Relaxed surfaces of Ti5Pd13Co2 (C2/m)

Miller indices refer to the conventional cell with roughly a = 9.4 Å, b = 5.5 Å, c = 11.6 Å, beta = 105.8°. A slab's termination, or an adsorbate's site, needn't be the most stable one. Unless it was free, the lattice is the bulk crystal's, which may come from another functional.

A (001) slab (2 Co, 13 Pd and 5 Ti atoms, net moment 2.4 μB), relaxed in r2SCAN:
20
Lattice="5.4647 0 0 -2.7323 4.7427 0 0 0 23.7278" pbc="T T F"
Pd 2.732 0.029 7.379
Pd 1.367 2.345 7.448
Pd 4.097 2.345 7.448
Ti 0 0.074 7.657
Ti 2.732 1.574 9.531
Co 0 1.644 9.635
Pd -1.368 3.988 9.663
Pd 1.368 3.988 9.663
Ti 0 0 11.864
Pd 2.732 0 11.864
Pd -1.366 2.371 11.864
Pd 1.366 2.371 11.864
Pd 1.364 0.755 14.065
Pd 4.1 0.755 14.065
Co 2.732 3.098 14.093
Ti 0 3.168 14.196
Ti 2.732 4.669 16.071
Pd -1.365 2.398 16.28
Pd 1.365 2.398 16.28
Pd 0 4.713 16.349

A (100) slab (6 Co, 39 Pd and 15 Ti atoms, net moment 5.6 μB), relaxed in r2SCAN with the first 20 atoms held:
60
Lattice="5.4647 0 0 0 11.5788 0 0 0 27.4593" pbc="T T F"
Pd 1.366 0.652 11.91
Pd 4.099 0.652 11.91
Pd 1.365 3.231 12.831
Pd 4.1 3.231 12.831
Pd 0 5.635 12.919
Ti 2.732 5.465 13.042
Pd 1.372 8.007 13.165
Pd 4.093 8.007 13.165
Co 2.732 10.316 13.243
Ti 0 10.304 13.308
Pd 0 1.303 14.19
Ti 2.732 1.303 14.19
Ti 0 3.882 15.072
Co 2.732 3.869 15.137
Pd 1.372 6.178 15.216
Pd 4.093 6.178 15.216
Ti 2.732 8.72 15.338
Pd 0 8.551 15.461
Pd 1.365 10.955 15.549
Pd 4.1 10.955 15.549
Pd 1.352 10.762 7.488
Pd 4.113 10.762 7.488
Pd 1.356 1.947 8.286
Pd 4.108 1.947 8.286
Pd 2.732 4.295 8.363
Ti 0 4.136 8.608
Pd 1.353 6.727 8.567
Pd 4.112 6.727 8.567
Co 0 8.956 8.699
Ti 2.732 8.999 8.821
Pd 2.732 0.013 9.633
Ti 0 11.544 9.62
Ti 2.732 2.598 10.422
Co 0 2.558 10.547
Pd 1.361 4.888 10.664
Pd 4.104 4.888 10.664
Ti 0 7.375 10.713
Pd 2.732 7.244 10.897
Pd 1.372 9.644 10.998
Pd 4.093 9.644 10.998
Pd 1.381 1.945 16.501
Pd 4.083 1.945 16.501
Pd 1.373 4.52 17.386
Pd 4.092 4.52 17.386
Pd 2.732 6.943 17.472
Ti 0 6.803 17.672
Pd 1.365 9.298 17.71
Pd 4.1 9.298 17.71
Co 0 0.029 17.805
Ti 2.732 0.016 17.947
Ti 0 2.506 18.658
Pd 2.732 2.802 18.995
Ti 2.732 5.294 19.488
Co 0 5.183 19.58
Pd 1.343 7.447 19.824
Pd 4.122 7.447 19.824
Ti 0 10.021 19.759
Pd 1.361 0.677 20.032
Pd 4.104 0.677 20.032
Pd 2.732 9.879 20.018

A (11-1) slab (6 Co, 39 Pd and 15 Ti atoms, net moment 6.1 μB), relaxed in r2SCAN with the first 20 atoms held:
60
Lattice="5.4735 0 0 -0.0112 11.5693 0 0 0 27.4677" pbc="T T F"
Pd 1.373 0.644 11.907
Pd 4.11 0.644 11.907
Co 1.346 3.192 12.809
Pd 4.101 3.214 12.812
Ti 2.711 5.437 12.991
Pd 0.051 5.532 13.004
Pd 4.071 7.865 13.119
Pd 1.325 7.966 13.078
Pd 2.744 10.287 13.277
Ti 5.447 10.272 13.263
Pd 0.009 1.288 14.185
Ti 2.746 1.288 14.185
Ti 0.033 3.873 15.107
Pd 2.736 3.858 15.092
Pd 4.155 6.179 15.291
Pd 1.409 6.28 15.251
Pd 5.429 8.613 15.366
Ti 2.769 8.708 15.378
Pd 1.379 10.931 15.557
Co 4.134 10.953 15.561
Pd 1.442 10.897 7.425
Pd 4.17 11.009 7.464
Pd 1.331 1.955 8.236
Co 4.048 1.917 8.319
Pd 2.801 4.225 8.407
Pd 1.334 6.589 8.531
Pd 4.102 6.672 8.534
Ti 5.448 4.16 8.577
Pd 0.044 8.964 8.66
Ti 2.696 9.06 8.809
Ti 0.051 11.494 9.611
Pd 2.764 0.034 9.657
Ti 2.731 2.617 10.445
Pd 5.464 2.566 10.561
Pd 1.401 4.908 10.723
Pd 4.124 4.989 10.706
Ti 0.023 7.384 10.699
Pd 2.69 7.329 10.803
Pd 4.132 9.635 10.998
Co 1.406 9.669 10.986
Pd 1.387 1.925 16.486
Pd 4.1 1.943 16.484
Pd 1.362 4.499 17.367
Co 4.072 4.474 17.411
Pd 2.783 6.834 17.539
Ti 5.447 6.728 17.688
Pd 1.346 9.153 17.661
Pd 4.063 9.241 17.65
Pd 0.005 11.558 17.782
Ti 2.725 11.563 17.972
Ti 5.435 2.591 18.649
Pd 2.722 2.663 18.867
Ti 2.84 5.173 19.454
Pd 5.434 5.081 19.658
Pd 1.372 7.429 19.843
Ti 0.015 9.933 19.756
Pd 4.152 7.527 19.851
Pd 2.659 9.921 19.982
Co 1.453 0.679 20.058
Pd 4.185 0.655 20.082

A (20-1) slab (6 Co, 39 Pd and 15 Ti atoms, net moment 3.7 μB), relaxed in r2SCAN with the first 24 atoms held:
60
Lattice="5.4647 0 0 2.7323 11.242 0 0 0 28.6555" pbc="T T F"
Pd 5.465 6.767 11.912
Ti 2.732 6.972 11.868
Pd 1.367 2.313 12.047
Pd 4.097 2.313 12.047
Ti 0 0 12.507
Pd 2.732 0 12.507
Pd 4.1 8.929 12.967
Pd 6.83 8.929 12.967
Ti 5.465 4.27 13.146
Pd 2.732 4.475 13.102
Pd 4.104 6.544 14.289
Pd 6.825 6.544 14.289
Ti 2.732 1.999 14.359
Co 5.465 1.961 14.413
Pd 4.099 10.913 14.855
Pd 6.831 10.913 14.855
Co 5.465 8.622 15.298
Pd 1.361 4.04 15.422
Pd 4.104 4.04 15.422
Ti 2.732 8.584 15.352
Pd 2.732 6.109 16.609
Ti 5.465 6.314 16.565
Pd 1.365 1.654 16.744
Pd 4.1 1.654 16.744
Pd 1.39 2.976 7.411
Pd 4.075 2.976 7.411
Pd 5.465 0.69 7.802
Ti 2.732 0.737 8.053
Pd 4.101 9.617 8.342
Pd 6.828 9.617 8.342
Pd 5.465 5.087 8.4
Ti 2.732 4.921 8.591
Ti 5.465 2.674 9.58
Pd 4.078 7.176 9.553
Pd 6.852 7.176 9.553
Co 2.732 2.618 9.704
Pd 1.353 0.334 10.199
Pd 4.112 0.334 10.199
Ti 5.465 9.218 10.547
Co 2.732 9.267 10.573
Pd 1.366 4.699 10.753
Pd 4.098 4.699 10.753
Pd 2.732 10.602 17.228
Ti 5.465 10.621 17.326
Pd 4.117 8.291 17.623
Pd 6.813 8.291 17.623
Pd 5.465 3.787 17.8
Ti 2.732 3.598 17.928
Pd 4.091 5.852 18.939
Pd 6.839 5.852 18.939
Ti 5.465 1.375 19.038
Co 2.732 1.288 19.152
Pd 4.111 10.298 19.6
Pd 6.818 10.298 19.6
Co 2.732 7.984 19.82
Ti 5.465 7.938 19.976
Pd 1.386 3.345 20.131
Pd 4.079 3.345 20.131
Ti 2.732 6.415 21.097
Pd 5.465 5.74 21.258
